Relaxed structures: Cmc21 Ge2ON2(110) on Pbca HfO2(010)

1 cell of Ge2ON2(110) on 1 of HfO2(010), with [001] along [100]; the film is strained by −1.4% and −4.6% in the plane and +2.0% along its normal. The learned potential PET-MAD placed the film on the substrate, for up to three pairs of terminations. DFT then relaxed up to 6 Å on each side of the interface, with the rest of the substrate held and the rest of the film rigid, and the same atoms of each slab alone.

The interface (16 Ge, 16 Hf, 16 N and 40 O atoms), relaxed in r2SCAN+rVV10:
88
Lattice="5.037 0 0 0 5.2138 0 0 0 51.84" pbc="T T F"
O 2.057 3.417 6.701
O 4.573 4.408 6.704
Hf 3.691 2.945 7.71
Hf 1.172 4.876 7.709
O 2.486 1.197 8.517
O 5.004 1.41 8.518
O 0.038 3.901 9.13
O 2.557 3.921 9.13
Hf 3.79 0.232 9.965
Hf 1.271 2.375 9.965
O 0.634 0.657 10.908
O 3.152 1.951 10.909
O 0.655 3.249 11.724
O 3.173 4.573 11.723
Hf 3.807 2.79 12.665
Hf 1.288 5.031 12.665
O 5.025 1.242 13.579
O 2.506 1.365 13.579
O 2.531 3.849 14.047
O 0.012 3.972 14.047
Hf 3.749 0.183 14.961
Hf 1.23 2.424 14.961
O 1.856 0.645 15.895
O 4.375 1.962 15.895
O 1.856 3.252 16.715
O 4.375 4.569 16.715
Hf 3.749 2.79 17.648
Hf 1.23 5.031 17.648
O 2.531 1.242 18.562
O 0.012 1.365 18.562
O 5.025 3.849 19.031
O 2.506 3.972 19.031
Hf 3.807 0.183 19.945
Hf 1.288 2.424 19.945
O 0.652 0.654 20.901
O 3.194 1.977 20.856
O 0.668 3.264 21.701
O 3.169 4.572 21.703
Hf 3.822 2.812 22.612
Hf 1.265 5.033 22.658
O 2.547 1.352 23.447
O 0.002 1.287 23.56
O 5.023 4.018 24.042
O 2.533 3.804 24.054
Hf 3.647 0.245 24.892
Hf 1.237 2.374 24.939
O 1.857 0.608 25.667
O 4.264 2.118 25.735
N 1.74 2.935 27.007
Ge 3.524 2.944 27.118
O 4.064 4.668 27.107
N 4.306 2.035 28.472
Ge 1.098 2.108 28.483
Ge 3.606 0.375 28.662
N 1.813 0.458 28.871
O 1.575 3 29.934
Ge 1.107 4.656 30.216
N 4.336 4.892 30.178
Ge 3.622 0.118 31.819
N 1.824 5.081 31.837
O 4.109 1.75 32.219
N 4.345 4.324 33.155
Ge 1.1 4.436 33.382
Ge 3.619 2.712 33.603
N 1.827 2.826 33.832
O 1.59 0.185 34.767
Ge 1.101 1.817 35.166
N 4.347 2.1 35.166
N 1.83 2.167 36.806
Ge 3.622 2.451 36.805
O 4.109 4.083 37.206
N 4.345 1.443 38.142
Ge 1.1 1.556 38.369
Ge 3.619 5.045 38.59
N 1.827 5.159 38.819
O 1.59 2.518 39.754
Ge 1.101 4.15 40.153
N 4.347 4.434 40.153
N 1.832 4.55 41.782
Ge 3.626 4.857 41.775
O 4.035 1.307 42.117
N 4.346 3.855 43.12
Ge 1.101 3.917 43.324
Ge 3.649 2.221 43.602
N 1.84 2.323 43.756
O 1.613 4.877 44.748
Ge 0.886 1.231 44.776
N 4.278 1.547 45.145

The strained slab of Cmc21 Ge2ON2(110) alone (16 Ge, 16 N and 8 O atoms), relaxed in r2SCAN+rVV10:
40
Lattice="5.037 0 0 0 5.2138 0 0 0 32" pbc="T T F"
N 1.754 2.758 6.83
Ge 3.404 3.07 7.2
O 4.159 4.624 7.251
N 4.363 1.964 8.215
Ge 1.133 2.071 8.37
Ge 3.625 0.374 8.664
N 1.834 0.44 8.863
O 1.519 2.984 9.857
Ge 1.113 4.647 10.207
N 4.356 4.96 10.205
Ge 3.626 0.141 11.836
N 1.836 5.058 11.835
O 4.113 1.772 12.236
N 4.349 4.346 13.172
Ge 1.104 4.459 13.399
Ge 3.623 2.734 13.62
N 1.831 2.848 13.849
O 1.594 0.208 14.784
Ge 1.105 1.839 15.183
N 4.351 2.123 15.183
N 1.834 2.189 16.823
Ge 3.626 2.474 16.822
O 4.113 4.105 17.223
N 4.349 1.466 18.159
Ge 1.104 1.578 18.386
Ge 3.623 5.067 18.607
N 1.831 5.181 18.836
O 1.594 2.541 19.771
Ge 1.105 4.172 20.17
N 4.351 4.456 20.17
N 1.836 4.572 21.799
Ge 3.63 4.879 21.792
O 4.038 1.329 22.134
N 4.35 3.877 23.137
Ge 1.105 3.939 23.341
Ge 3.653 2.243 23.619
N 1.844 2.346 23.773
Ge 0.89 1.254 24.793
O 1.617 4.9 24.765
N 4.282 1.57 25.162
